Relaxed surfaces of CeCuPN (P4/nmm)

Miller indices refer to the conventional cell with roughly a = 4.0 Å, c = 8.1 Å. A slab's termination, or an adsorbate's site, needn't be the most stable one. Unless it was free, the lattice is the bulk crystal's, which may come from another functional.

A (102) slab (6 Ce, 6 Cu, 6 N and 6 P atoms), relaxed in RPBE:
24
Lattice="3.9976 0 0 0 11.5009 0 0 0 22.764" pbc="T T F"
N 0.999 0.928 7.905
Cu 0.999 6.628 8.088
P 0.999 4.314 8.427
P 2.998 7.619 8.487
Ce 0.999 10.227 8.529
Ce 2.998 1.68 8.61
Cu 2.998 5.279 9.093
N 2.998 11.024 9.229
Cu 0.999 3.824 10.719
N 0.999 9.625 10.679
P 0.999 1.517 11.272
Ce 0.999 7.4 11.261
P 2.998 4.811 11.492
Ce 2.998 10.428 11.503
Cu 2.998 2.503 12.045
N 2.998 8.203 12.085
N 0.999 6.804 13.535
Cu 0.999 1.048 13.671
Ce 0.999 4.647 14.155
Ce 2.998 7.602 14.235
P 2.998 2.014 14.337
P 0.999 10.209 14.277
Cu 2.998 11.201 14.676
N 2.998 5.399 14.859

A (102) slab with N added as an adsorbate (12 Ce, 12 Cu, 13 N and 12 P atoms), relaxed in RPBE with the first 28 atoms held:
49
Lattice="7.9952 0 0 0 11.5009 0 0 0 22.764" pbc="T T F"
N 0.999 0.928 6.655
N 4.997 0.928 6.655
Cu 0.999 6.628 6.838
Cu 4.997 6.628 6.838
P 0.999 4.314 7.177
P 4.997 4.314 7.177
P 2.998 7.619 7.237
P 6.996 7.619 7.237
Ce 0.999 10.227 7.279
Ce 4.997 10.227 7.279
Ce 2.998 1.68 7.36
Ce 6.996 1.68 7.36
Cu 2.998 5.279 7.843
Cu 6.996 5.279 7.843
N 2.998 11.024 7.979
N 6.996 11.024 7.979
N 0.999 9.625 9.429
N 4.997 9.625 9.429
Cu 0.999 3.824 9.469
Cu 4.997 3.824 9.469
P 0.999 1.517 10.022
P 4.997 1.517 10.022
Ce 0.999 7.4 10.011
Ce 4.997 7.4 10.011
P 2.998 4.811 10.242
P 6.996 4.811 10.242
Ce 2.998 10.428 10.253
Ce 6.996 10.428 10.253
Cu 2.995 2.432 10.756
Cu 6.999 2.432 10.756
N 3.027 8.182 10.898
N 6.967 8.182 10.898
N 0.999 6.678 12.32
Ce 4.997 4.39 12.437
Cu 0.999 1.124 12.474
Cu 4.997 1.109 12.474
Ce 0.999 4.449 12.455
N 4.997 6.596 12.611
Ce 2.992 7.817 13.009
Ce 7.002 7.817 13.009
P 0.999 10.194 13.031
P 4.997 10.195 13.039
P 2.999 2.234 13.112
P 6.995 2.234 13.112
Cu 2.996 11.283 13.37
Cu 6.998 11.283 13.37
N 0.999 5.989 15.031
N 2.191 5.984 14.979
N 7.803 5.984 14.979

A (102) slab (12 Ce, 12 Cu, 12 N and 12 P atoms), relaxed in RPBE with the first 28 atoms held:
48
Lattice="7.9952 0 0 0 11.5009 0 0 0 22.764" pbc="T T F"
N 0.999 0.928 6.655
N 4.997 0.928 6.655
Cu 0.999 6.628 6.838
Cu 4.997 6.628 6.838
P 0.999 4.314 7.177
P 4.997 4.314 7.177
P 2.998 7.619 7.237
P 6.996 7.619 7.237
Ce 0.999 10.227 7.279
Ce 4.997 10.227 7.279
Ce 2.998 1.68 7.36
Ce 6.996 1.68 7.36
Cu 2.998 5.279 7.843
Cu 6.996 5.279 7.843
N 2.998 11.024 7.979
N 6.996 11.024 7.979
N 0.999 9.625 9.429
N 4.997 9.625 9.429
Cu 0.999 3.824 9.469
Cu 4.997 3.824 9.469
P 0.999 1.517 10.022
P 4.997 1.517 10.022
Ce 0.999 7.4 10.011
Ce 4.997 7.4 10.011
P 2.998 4.811 10.242
P 6.996 4.811 10.242
Ce 2.998 10.428 10.253
Ce 6.996 10.428 10.253
Cu 2.938 2.545 10.601
Cu 7.007 2.46 10.599
N 6.994 8.13 10.885
N 2.644 8.628 11.578
Cu 1.869 0.718 12.156
P 4.266 1.433 12.168
N 4.963 6.645 12.31
N 0.965 6.529 12.417
Ce 1.054 4.305 12.602
Ce 4.936 4.269 12.587
P 2.199 9.709 12.93
Ce 6.971 7.287 12.985
Cu 0.178 10.632 13.125
Cu 4.137 10.912 13.176
Ce 3.003 7.058 13.321
Cu 6.294 1.09 13.362
N 3.008 4.9 13.533
N 6.951 4.721 13.695
P 6.161 10.242 13.87
P 7.061 3.125 14.3

A (102) slab (8 Ce, 8 Cu, 8 N and 8 P atoms), relaxed in r2SCAN:
32
Lattice="3.9472 0 0 0 11.3468 0 0 0 25.5034" pbc="T T F"
N 0.987 3.638 7.863
Cu 0.987 9.258 8.159
P 0.987 6.983 8.391
Ce 0.987 1.461 8.51
P 2.96 10.23 8.51
Ce 2.96 4.393 8.57
Cu 2.96 7.917 9.069
N 2.96 2.259 9.198
N 0.987 0.918 10.663
Cu 0.987 6.522 10.65
P 0.987 4.258 11.198
Ce 0.987 10.049 11.262
P 2.96 7.443 11.434
Ce 2.96 1.712 11.471
Cu 2.96 5.2 12.024
N 2.96 10.874 12.065
N 0.987 9.435 13.438
Cu 0.987 3.763 13.479
Ce 0.987 7.251 14.033
P 0.987 1.52 14.069
Ce 2.96 10.261 14.242
P 2.96 4.705 14.305
N 2.96 8.045 14.84
Cu 2.96 2.441 14.853
N 0.987 6.704 16.306
Cu 0.987 1.046 16.434
Ce 0.987 4.57 16.933
Ce 2.96 7.502 16.994
P 0.987 10.08 16.993
P 2.96 1.98 17.112
Cu 2.96 11.052 17.344
N 2.96 5.325 17.64

A (102) slab with H added as an adsorbate (16 Ce, 16 Cu, 1 H, 16 N and 16 P atoms), relaxed in r2SCAN with the first 32 atoms held:
65
Lattice="7.8943 0 0 0 11.3468 0 0 0 25.5034" pbc="T T F"
N 0.987 3.638 6.613
N 4.934 3.638 6.613
Cu 0.987 9.258 6.909
Cu 4.934 9.258 6.909
P 0.987 6.983 7.141
P 4.934 6.983 7.141
Ce 0.987 1.461 7.26
Ce 4.934 1.461 7.26
Ce 2.96 4.393 7.32
Ce 6.908 4.393 7.32
P 2.96 10.23 7.26
P 6.908 10.23 7.26
Cu 2.96 7.917 7.819
Cu 6.908 7.917 7.819
N 2.96 2.259 7.948
N 6.908 2.259 7.948
N 0.987 0.918 9.413
N 4.934 0.918 9.413
Cu 0.987 6.522 9.4
Cu 4.934 6.522 9.4
P 0.987 4.258 9.948
P 4.934 4.258 9.948
Ce 0.987 10.049 10.012
Ce 4.934 10.049 10.012
Ce 2.96 1.712 10.221
Ce 6.908 1.712 10.221
P 2.96 7.443 10.184
P 6.908 7.443 10.184
Cu 2.96 5.2 10.774
Cu 6.908 5.2 10.774
N 2.96 10.874 10.815
N 6.908 10.874 10.815
Cu 5.057 3.747 12.22
Cu 1.103 3.769 12.201
N 0.958 9.406 12.212
N 4.902 9.447 12.257
Ce 0.941 7.279 12.678
Ce 4.874 7.289 12.674
P 1.142 1.51 12.792
P 5.095 1.479 12.87
Ce 2.91 10.324 12.974
Ce 6.906 10.328 12.971
P 3.086 4.753 13.058
P 7.037 4.766 13.069
Cu 3.154 2.411 13.588
Cu 7.107 2.428 13.576
N 2.889 8.037 13.746
N 6.785 8.037 13.745
Cu 1.042 1.113 15.131
Cu 4.994 1.154 15.258
Ce 1.478 4.384 15.399
Ce 5.453 4.396 15.417
P 0.918 10.079 15.738
P 3.05 2.123 15.916
P 7.038 2.124 15.903
N 0.668 6.493 15.94
N 4.606 6.52 15.861
Ce 2.658 7.842 15.873
Ce 6.665 7.832 15.855
N 3.577 5.666 15.971
Cu 2.889 11.175 16.043
Cu 6.914 11.182 16.042
N 7.515 5.647 16.057
P 4.868 10.15 16.247
H 4.891 10.399 17.655

A (001) slab (4 Ce, 4 Cu, 4 N and 4 P atoms), relaxed in r2SCAN with the first 7 atoms held:
16
Lattice="3.9472 0 0 0 3.9472 0 0 0 30.172" pbc="T T F"
Cu 2.96 0.987 12.994
Cu 0.987 2.96 12.994
P 0.987 0.987 14.231
Ce 2.96 2.96 15.94
N 2.96 0.987 17.069
N 0.987 2.96 17.069
Ce 0.987 0.987 18.198
Ce 2.96 2.96 8.031
N 2.96 0.987 8.957
N 0.987 2.96 8.957
Ce 0.987 0.987 10.256
P 2.96 2.96 11.705
P 2.96 2.96 19.915
Cu 2.96 0.987 21.135
Cu 0.987 2.96 21.135
P 0.987 0.987 22.269

A (111) slab (8 Ce, 8 Cu, 8 N and 8 P atoms), relaxed in r2SCAN with the first 13 atoms held:
32
Lattice="5.5821 0 0 2.7911 8.6151 0 0 0 25.7412" pbc="T T F"
P 5.582 7.525 10.831
Ce 5.582 0.527 11.385
Cu 4.187 5.902 11.751
Cu 6.978 5.902 11.751
Ce 2.791 2.663 12.116
P 5.582 4.28 12.67
N 1.396 1.143 13.071
N 4.187 1.143 13.071
P 2.791 6.621 13.472
Ce 5.582 8.238 14.026
Cu 4.187 4.998 14.391
Cu 6.978 4.998 14.391
Ce 5.582 1.759 14.757
N 2.243 3.195 6.422
N 3.339 3.195 6.422
P 2.791 8.491 8.266
Ce 2.791 1.031 8.951
Cu 4.009 6.909 9.361
Cu 7.155 6.909 9.361
Ce 5.582 3.72 9.867
P 2.791 5.029 9.939
N 1.401 2.088 10.309
N 4.181 2.088 10.309
P 2.791 3.348 15.326
N 1.401 0.192 15.829
N 4.182 0.192 15.829
P 5.582 5.872 16.216
Ce 2.791 7.177 16.269
Cu 4.368 3.985 16.784
Cu 6.797 3.985 16.784
Ce 2.791 1.237 17.194
P 5.582 2.388 17.87

A (205) slab (18 Ce, 18 Cu, 18 N and 18 P atoms), relaxed in r2SCAN with the first 30 atoms held:
72
Lattice="3.9472 0 0 0 25.5973 0 0 0 27.5198" pbc="T T F"
N 0.987 8.546 11.56
N 2.96 21.345 11.56
P 2.96 3.696 11.886
Ce 0.987 6.306 11.947
Cu 2.96 1.386 12.189
Cu 0.987 14.185 12.189
Ce 2.96 9.265 12.431
P 0.987 11.875 12.492
N 2.96 7.025 12.817
N 0.987 19.823 12.817
P 2.96 14.973 13.143
Ce 0.987 17.583 13.204
Cu 2.96 12.663 13.446
Cu 0.987 25.462 13.446
Ce 2.96 20.542 13.688
P 0.987 23.152 13.748
N 0.987 5.503 14.074
N 2.96 18.302 14.074
P 2.96 0.653 14.4
Ce 0.987 3.263 14.461
Cu 0.987 11.142 14.703
Cu 2.96 23.94 14.703
Ce 2.96 6.222 14.944
P 0.987 8.832 15.005
N 2.96 3.982 15.331
N 0.987 16.78 15.331
P 2.96 11.93 15.657
Ce 0.987 14.54 15.717
Cu 2.96 9.62 15.959
Cu 0.987 22.419 15.959
N 0.987 0.527 7.921
Ce 0.987 24.009 8.237
Ce 2.96 1.217 8.817
P 0.987 3.648 8.833
Cu 0.987 5.925 8.775
N 2.96 24.518 9.01
N 0.987 11.604 9.096
P 2.96 6.853 9.201
Ce 0.987 9.365 9.483
Cu 2.96 4.517 9.594
Ce 2.96 12.277 9.892
P 0.987 14.871 10.003
Cu 0.987 17.149 10.038
N 0.987 22.798 10.124
N 2.96 10.083 10.268
P 2.96 18.105 10.438
Cu 2.96 15.719 10.819
Ce 0.987 20.549 10.768
Cu 0.987 2.88 11.013
P 0.987 0.53 11.211
Ce 2.96 23.568 11.17
Ce 2.96 17.504 16.199
P 0.987 20.114 16.305
N 0.987 2.462 16.635
N 2.96 15.233 16.597
P 2.96 23.274 16.889
Ce 0.987 0.264 17.022
Cu 2.96 20.993 17.137
Cu 0.987 8.099 17.321
Ce 2.96 3.179 17.416
P 0.987 5.743 17.668
N 2.96 0.95 17.806
N 0.987 13.72 17.892
Cu 2.96 6.663 18.122
P 2.96 8.937 18.146
Ce 0.987 11.517 18.25
Cu 0.987 19.298 18.554
Ce 2.96 14.42 18.671
P 0.987 16.97 18.937
N 2.96 12.187 19.043
P 2.96 20.148 19.255
Cu 2.96 17.894 19.354

A (101) slab (6 Ce, 6 Cu, 6 N and 6 P atoms), relaxed in r2SCAN:
24
Lattice="3.9472 0 0 0 9.056 0 0 0 25.54" pbc="T T F"
P 0.987 6.096 7.87
N 0.987 2.445 8.368
Cu 2.96 6.696 8.524
Ce 2.96 3.357 8.817
Ce 0.987 0.523 9.59
N 2.96 1.487 10.029
Cu 0.987 6.045 10.214
P 2.96 7.182 10.702
P 0.987 4.004 11.349
N 0.987 0.649 11.855
Cu 2.96 5.16 11.893
Ce 2.96 1.677 12.345
Ce 0.987 7.833 13.195
Cu 0.987 4.35 13.647
N 2.96 8.86 13.685
P 2.96 5.506 14.191
P 0.987 2.328 14.838
Cu 2.96 3.465 15.326
N 0.987 8.023 15.511
Ce 2.96 8.986 15.95
Ce 0.987 6.153 16.723
Cu 0.987 2.814 17.016
N 2.96 7.065 17.172
P 2.96 3.414 17.67

A (104) slab (12 Ce, 12 Cu, 12 N and 12 P atoms), relaxed in r2SCAN:
48
Lattice="3.9472 0 0 0 17.7682 0 0 0 25.927" pbc="T T F"
P 0.987 2.288 7.945
Ce 0.987 11.587 7.985
N 0.987 13.714 8.138
Cu 0.987 4.508 8.347
Cu 2.96 2.961 8.82
N 2.96 11.913 8.85
P 2.96 5.342 8.92
Ce 2.96 14.199 9.168
N 0.987 9.998 9.578
P 0.987 16.532 9.745
Ce 0.987 7.652 9.775
Cu 0.987 1.065 9.868
N 2.96 8.255 10.648
Ce 2.96 10.516 10.742
Cu 2.96 17.176 10.763
P 2.96 1.733 10.878
P 0.987 13.017 11.363
Ce 0.987 4.21 11.521
N 0.987 6.518 11.643
Cu 0.987 15.33 11.725
N 2.96 4.756 12.531
Cu 2.96 13.6 12.53
Ce 2.96 7.025 12.657
P 2.96 15.931 12.785
P 0.987 9.546 13.142
Ce 0.987 0.684 13.27
N 0.987 2.953 13.396
Cu 0.987 11.877 13.397
Cu 2.96 10.147 14.202
N 2.96 1.19 14.284
Ce 2.96 3.499 14.406
P 2.96 12.46 14.564
P 0.987 5.976 15.049
Cu 0.987 8.301 15.164
Ce 0.987 14.961 15.185
N 0.987 17.222 15.279
Cu 2.96 6.644 16.059
Ce 2.96 0.057 16.152
P 2.96 8.945 16.182
N 2.96 15.479 16.349
Ce 0.987 11.278 16.759
P 0.987 2.366 17.007
Cu 0.987 4.747 17.107
N 0.987 13.564 17.077
Cu 2.96 3.201 17.58
N 2.96 11.763 17.789
Ce 2.96 13.89 17.942
P 2.96 5.421 17.982

A (103) slab (20 Ce, 20 Cu, 20 N and 20 P atoms), relaxed in r2SCAN:
80
Lattice="7.8943 0 0 0 14.3753 0 0 0 25.8499" pbc="T T F"
P 1.065 12.254 7.029
P 6.988 12.801 7.646
N 0.986 3.165 7.961
N 4.952 3.154 7.951
Cu 2.04 10.549 8.028
Ce 4.995 0.979 8.146
Cu 7.427 10.661 8.1
Ce 0.953 0.934 8.16
Ce 2.955 3.751 8.82
N 2.971 1.489 8.928
Ce 6.922 3.803 8.852
N 6.911 1.577 9.044
P 4.907 6.238 9.098
P 0.958 6.277 9.076
Cu 0.927 8.567 9.136
Cu 4.904 8.502 9.292
P 2.958 9.471 9.724
P 6.852 9.412 9.818
Cu 2.925 7.045 9.921
Cu 6.884 7.032 9.951
N 4.947 14.239 10.073
N 0.992 14.293 10.149
Ce 0.976 12.043 10.425
Ce 4.974 11.962 10.358
Ce 2.988 0.544 11.079
Ce 6.899 0.555 11.127
Cu 0.995 5.414 11.226
Cu 4.936 5.387 11.248
N 2.987 12.643 11.24
P 0.997 3.078 11.321
P 4.929 3.053 11.326
N 6.894 12.656 11.303
P 6.908 6.144 12.193
P 2.967 6.173 12.173
Cu 2.964 3.843 12.321
Cu 6.909 3.814 12.33
N 0.995 11.008 12.403
N 4.938 10.986 12.361
Ce 1.002 8.722 12.46
Ce 4.926 8.701 12.495
Ce 2.979 11.645 13.3
Ce 6.903 11.623 13.335
N 6.91 9.337 13.393
N 2.967 9.36 13.435
Cu 4.941 2.127 13.475
Cu 0.996 2.156 13.465
P 0.997 14.201 13.602
P 4.938 14.173 13.623
Cu 2.969 0.583 14.548
P 2.976 2.917 14.47
P 6.908 2.892 14.475
N 1.011 7.689 14.492
Cu 6.91 0.556 14.57
N 4.918 7.702 14.556
Ce 1.007 5.415 14.668
Ce 4.917 5.427 14.717
Ce 6.929 8.302 15.37
Ce 2.932 8.383 15.438
N 6.913 6.053 15.647
N 2.958 6.107 15.723
Cu 1.021 13.314 15.845
Cu 4.98 13.301 15.875
P 1.053 10.933 15.978
P 4.947 10.875 16.072
Cu 3.001 11.844 16.503
Cu 6.978 11.778 16.66
P 2.998 14.108 16.698
P 6.947 14.069 16.72
N 0.994 4.393 16.752
Ce 0.983 2.167 16.944
N 4.934 4.481 16.867
Ce 4.95 2.219 16.975
Ce 2.91 4.991 17.65
Ce 6.953 5.036 17.636
Cu 0.478 9.684 17.696
N 2.953 2.816 17.845
N 6.919 2.805 17.834
Cu 5.865 9.797 17.768
P 0.917 7.545 18.15
P 6.84 8.092 18.767

A (302) slab (18 Ce, 18 Cu, 18 N and 18 P atoms), relaxed in r2SCAN:
72
Lattice="3.9472 0 0 0 25.6943 0 0 0 28.2352" pbc="T T F"
P 0.987 6.539 7.863
Cu 2.96 7.175 8.459
N 0.987 3 8.88
Ce 0.987 9.958 9.135
P 0.987 23.374 9.081
Ce 2.96 3.962 9.194
N 2.96 10.874 9.266
Cu 2.96 24.046 9.656
N 0.987 19.822 10.026
Cu 0.987 6.739 10.213
P 0.987 14.14 10.266
Ce 0.987 1.281 10.367
Ce 2.96 20.789 10.355
P 2.96 7.916 10.572
N 2.96 2.299 10.67
Cu 2.96 14.916 10.791
N 0.987 10.617 11.208
Cu 0.987 23.601 11.416
Ce 2.96 11.693 11.456
Ce 0.987 18.087 11.495
P 0.987 4.923 11.656
N 2.96 19.092 11.799
P 2.96 24.789 11.763
Cu 2.96 6.125 12.033
N 0.987 1.721 12.599
Cu 0.987 14.627 12.557
P 2.96 15.825 12.846
P 0.987 21.735 12.8
Ce 2.96 2.804 12.942
Ce 0.987 8.985 12.897
N 2.96 10.097 13.139
Cu 2.96 22.949 13.199
N 0.987 18.495 13.713
Cu 0.987 5.614 13.883
P 0.987 12.793 13.996
Ce 2.96 19.587 14.072
Ce 0.987 0.044 14.163
P 2.96 6.838 14.239
Cu 2.96 14.017 14.352
N 2.96 1.135 14.523
Cu 0.987 22.376 15.036
N 0.987 9.533 15.097
Ce 2.96 10.646 15.338
Ce 0.987 16.826 15.293
P 0.987 3.805 15.389
P 2.96 23.59 15.436
N 2.96 17.91 15.636
Cu 2.96 5.004 15.678
Cu 0.987 13.506 16.202
N 0.987 0.538 16.436
P 0.987 20.536 16.472
P 2.96 14.708 16.58
Ce 2.96 1.544 16.74
Ce 0.987 7.938 16.78
Cu 2.96 21.724 16.819
N 2.96 9.014 17.028
Cu 0.987 4.715 17.444
N 0.987 17.331 17.566
P 0.987 11.714 17.663
Ce 2.96 18.35 17.868
Ce 0.987 24.536 17.881
P 2.96 5.491 17.969
Cu 2.96 12.892 18.023
N 2.96 25.503 18.21
Cu 0.987 21.279 18.58
N 0.987 8.757 18.969
Ce 0.987 15.669 19.041
Ce 2.96 9.672 19.1
P 2.96 21.951 19.154
N 2.96 16.631 19.356
Cu 0.987 12.455 19.776
P 2.96 13.092 20.372

A (201) slab (12 Ce, 12 Cu, 12 N and 12 P atoms), relaxed in r2SCAN:
48
Lattice="3.9472 0 0 0 16.7721 0 0 0 27.0889" pbc="T T F"
N 0.987 3.437 7.95
Ce 2.96 4.335 8.29
P 0.987 14.999 8.465
P 2.96 8.064 8.841
Cu 0.987 7.175 9.013
Cu 2.96 15.658 9.025
Ce 0.987 1.73 9.587
N 0.987 11.495 9.59
N 2.96 2.77 9.792
Ce 2.96 12.431 9.861
P 0.987 5.46 10.462
Cu 2.96 6.675 10.743
Cu 0.987 15.261 10.807
Ce 0.987 9.763 11.039
P 2.96 16.461 11.108
N 2.96 10.796 11.379
N 0.987 2.318 11.756
Ce 2.96 3.405 12.101
P 0.987 13.47 12.279
Cu 0.987 6.31 12.608
Cu 2.96 14.682 12.606
P 2.96 7.515 12.889
N 0.987 10.268 13.337
Ce 0.987 0.76 13.481
Ce 2.96 11.367 13.608
N 2.96 1.859 13.752
P 0.987 4.612 14.2
Cu 2.96 5.817 14.481
Cu 0.987 14.217 14.482
P 2.96 15.43 14.81
Ce 0.987 8.723 14.988
N 2.96 9.809 15.333
N 0.987 1.331 15.709
P 0.987 12.439 15.981
Ce 2.96 2.365 16.05
Cu 0.987 5.452 16.345
Cu 2.96 13.638 16.282
P 2.96 6.667 16.627
Ce 0.987 16.469 17.228
N 0.987 9.357 17.297
N 2.96 0.632 17.499
Ce 2.96 10.398 17.502
Cu 2.96 4.952 18.076
Cu 0.987 13.242 18.063
P 0.987 4.063 18.247
P 2.96 13.9 18.624
Ce 0.987 7.792 18.799
N 2.96 8.69 19.139

A (103) slab (10 Ce, 10 Cu, 10 N and 10 P atoms), relaxed in r2SCAN with the first 13 atoms held:
40
Lattice="3.9472 0 0 0 14.3753 0 0 0 26.7697" pbc="T T F"
P 2.96 2.884 12.166
Cu 2.96 0.557 12.266
N 0.987 7.745 12.266
Ce 0.987 5.479 12.455
Ce 2.96 8.385 13.196
N 2.96 6.119 13.385
Cu 0.987 13.307 13.385
P 0.987 10.979 13.484
P 2.96 14.008 14.404
N 0.987 4.493 14.504
Cu 2.96 11.681 14.504
Ce 0.987 2.228 14.693
Ce 2.96 5.133 15.434
N 0.987 0.087 7.93
Ce 0.987 12.328 8.061
Ce 2.96 0.694 8.891
N 2.96 12.767 8.876
P 0.987 3.106 9.122
Cu 0.987 5.379 9.268
P 2.96 6.298 9.723
N 0.987 10.962 9.832
Cu 2.96 3.914 9.949
Ce 0.987 8.654 10.274
Ce 2.96 11.623 10.938
N 2.96 9.376 11.099
Cu 0.987 2.152 11.228
P 0.987 14.169 11.217
N 2.96 2.838 15.623
Cu 0.987 10.066 15.659
P 0.987 7.732 15.763
P 2.96 10.825 16.63
Cu 2.96 8.524 16.67
N 0.987 1.218 16.787
Ce 0.987 13.366 16.968
Ce 2.96 1.848 17.627
N 2.96 13.978 17.815
Cu 0.987 6.722 17.933
P 0.987 4.367 18.107
Cu 2.96 5.25 18.609
P 2.96 7.503 18.71

A (201) slab (12 Ce, 12 Cu, 12 N and 12 P atoms), relaxed in r2SCAN:
48
Lattice="3.9472 0 0 0 16.7721 0 0 0 27.6713" pbc="T T F"
P 0.987 6.787 7.803
Cu 2.96 7.47 8.35
Ce 0.987 10.31 8.853
N 2.96 11.233 8.923
N 0.987 3.322 9.061
Ce 2.96 4.309 9.306
P 0.987 14.571 9.707
Cu 0.987 7.164 10.129
Cu 2.96 15.365 10.191
P 2.96 8.364 10.404
Ce 0.987 1.721 10.674
N 2.96 2.752 10.895
N 0.987 11.102 10.877
Ce 2.96 12.191 11.056
P 0.987 5.446 11.687
Cu 2.96 6.676 11.983
Cu 0.987 15.159 11.976
P 2.96 16.376 12.195
Ce 0.987 9.584 12.669
N 2.96 10.708 12.838
N 0.987 2.317 12.855
Ce 2.96 3.433 13.123
P 0.987 13.437 13.535
Cu 2.96 14.68 13.814
Cu 0.987 6.297 13.857
P 2.96 7.541 14.136
Ce 0.987 0.773 14.549
N 2.96 1.888 14.816
N 0.987 10.27 14.833
Ce 2.96 11.394 15.002
P 0.987 4.602 15.476
Cu 2.96 5.819 15.695
Cu 0.987 14.302 15.688
P 2.96 15.532 15.985
Ce 0.987 8.787 16.615
N 0.987 1.454 16.777
N 2.96 9.876 16.795
Ce 2.96 2.485 16.997
P 0.987 12.614 17.267
Cu 0.987 5.613 17.48
Cu 2.96 13.814 17.542
P 2.96 6.407 17.965
Ce 0.987 16.669 18.365
N 2.96 0.883 18.611
N 0.987 9.744 18.748
Ce 2.96 10.668 18.819
Cu 0.987 13.507 19.321
P 2.96 14.191 19.868

A (301) slab (16 Ce, 16 Cu, 16 N and 16 P atoms), relaxed in r2SCAN:
64
Lattice="3.9472 0 0 0 24.768 0 0 0 27.0151" pbc="T T F"
P 0.987 6.902 7.804
Cu 2.96 7.634 8.288
N 2.96 11.454 8.544
Ce 0.987 10.525 8.554
P 0.987 14.904 9.037
N 0.987 3.557 9.377
Ce 2.96 4.562 9.528
Cu 2.96 15.692 9.497
Ce 0.987 18.633 9.785
N 2.96 19.566 9.776
Cu 0.987 7.493 10.084
P 2.96 8.716 10.252
P 0.987 22.974 10.368
N 0.987 11.496 10.5
Ce 2.96 12.589 10.589
Cu 2.96 23.81 10.801
Ce 0.987 2.11 11.14
N 2.96 3.181 11.266
Cu 0.987 15.576 11.292
P 2.96 16.81 11.446
N 0.987 19.606 11.732
P 0.987 5.905 11.778
Ce 2.96 20.701 11.814
Cu 2.96 7.161 11.963
Ce 0.987 10.132 12.416
N 2.96 11.264 12.49
Cu 0.987 23.686 12.599
P 2.96 0.178 12.712
P 0.987 14.013 12.99
Cu 2.96 15.269 13.175
N 0.987 2.881 13.283
Ce 2.96 4.028 13.4
Ce 0.987 18.224 13.615
N 2.96 19.371 13.732
Cu 0.987 6.983 13.84
P 2.96 8.239 14.025
P 0.987 22.073 14.304
Cu 2.96 23.334 14.416
N 0.987 10.988 14.525
Ce 2.96 12.12 14.599
Cu 0.987 15.091 15.052
Ce 0.987 1.551 15.201
P 2.96 16.347 15.237
N 2.96 2.646 15.283
P 0.987 5.442 15.569
Cu 2.96 6.676 15.723
N 0.987 19.071 15.749
Ce 2.96 20.142 15.875
Cu 0.987 23.21 16.214
Ce 0.987 9.663 16.426
N 2.96 10.755 16.515
P 2.96 24.046 16.647
P 0.987 13.536 16.763
Cu 2.96 14.759 16.931
N 0.987 2.685 17.239
Ce 2.96 3.618 17.23
Cu 0.987 6.56 17.518
Ce 0.987 17.69 17.487
N 2.96 18.695 17.638
P 2.96 7.348 17.978
N 0.987 10.798 18.471
Ce 2.96 11.727 18.461
Cu 0.987 14.618 18.727
P 2.96 15.35 19.211

A (302) slab (18 Ce, 18 Cu, 18 N and 18 P atoms), relaxed in r2SCAN with the first 32 atoms held:
72
Lattice="3.9472 0 0 0 25.6943 0 0 0 27.4747" pbc="T T F"
N 0.987 1.756 11.546
Cu 0.987 14.603 11.546
Ce 0.987 9.044 11.825
P 0.987 21.788 11.792
Ce 2.96 2.83 11.893
P 2.96 15.781 11.926
N 2.96 10.119 12.172
Cu 2.96 22.966 12.172
Cu 0.987 5.634 12.798
N 0.987 18.481 12.798
P 0.987 12.819 13.044
Ce 0.987 0.075 13.078
Ce 2.96 19.555 13.145
P 2.96 6.812 13.179
N 2.96 1.15 13.424
Cu 2.96 13.997 13.424
N 0.987 9.512 14.05
Cu 0.987 22.359 14.05
P 0.987 3.85 14.296
Ce 0.987 16.801 14.33
Ce 2.96 10.586 14.397
P 2.96 23.537 14.431
Cu 2.96 5.028 14.676
N 2.96 17.875 14.676
N 0.987 0.543 15.302
Cu 0.987 13.39 15.302
P 0.987 20.575 15.548
Ce 2.96 1.617 15.649
Ce 0.987 7.832 15.582
P 2.96 14.568 15.683
N 2.96 8.906 15.929
Cu 2.96 21.753 15.929
N 0.987 3.155 7.849
P 0.987 23.367 8.044
Ce 2.96 4.028 8.266
Cu 2.96 24.041 8.608
N 0.987 19.806 9.094
P 2.96 7.725 9.222
P 0.987 14.399 9.22
Ce 0.987 1.293 9.324
Cu 0.987 6.826 9.303
Ce 2.96 20.772 9.416
N 2.96 2.311 9.601
Cu 2.96 15.03 9.827
N 0.987 10.835 10.377
Cu 0.987 23.622 10.376
P 0.987 4.969 10.559
Ce 2.96 11.735 10.65
Ce 0.987 18.062 10.552
P 2.96 24.817 10.702
N 2.96 19.07 10.867
Cu 2.96 6.15 10.96
Cu 0.987 4.511 16.515
N 0.987 17.285 16.608
P 0.987 11.539 16.773
Ce 0.987 24.621 16.825
P 2.96 5.692 16.916
Ce 2.96 18.294 16.922
Cu 2.96 12.734 17.099
N 2.96 25.521 17.097
Cu 0.987 21.326 17.648
N 0.987 8.351 17.874
Ce 0.987 15.584 18.058
Cu 2.96 3.836 18.171
Ce 2.96 9.369 18.151
P 0.987 2.937 18.252
P 2.96 21.957 18.254
N 2.96 16.549 18.38
Cu 0.987 12.315 18.867
Ce 0.987 6.633 19.209
P 2.96 12.989 19.431
N 2.96 7.507 19.626
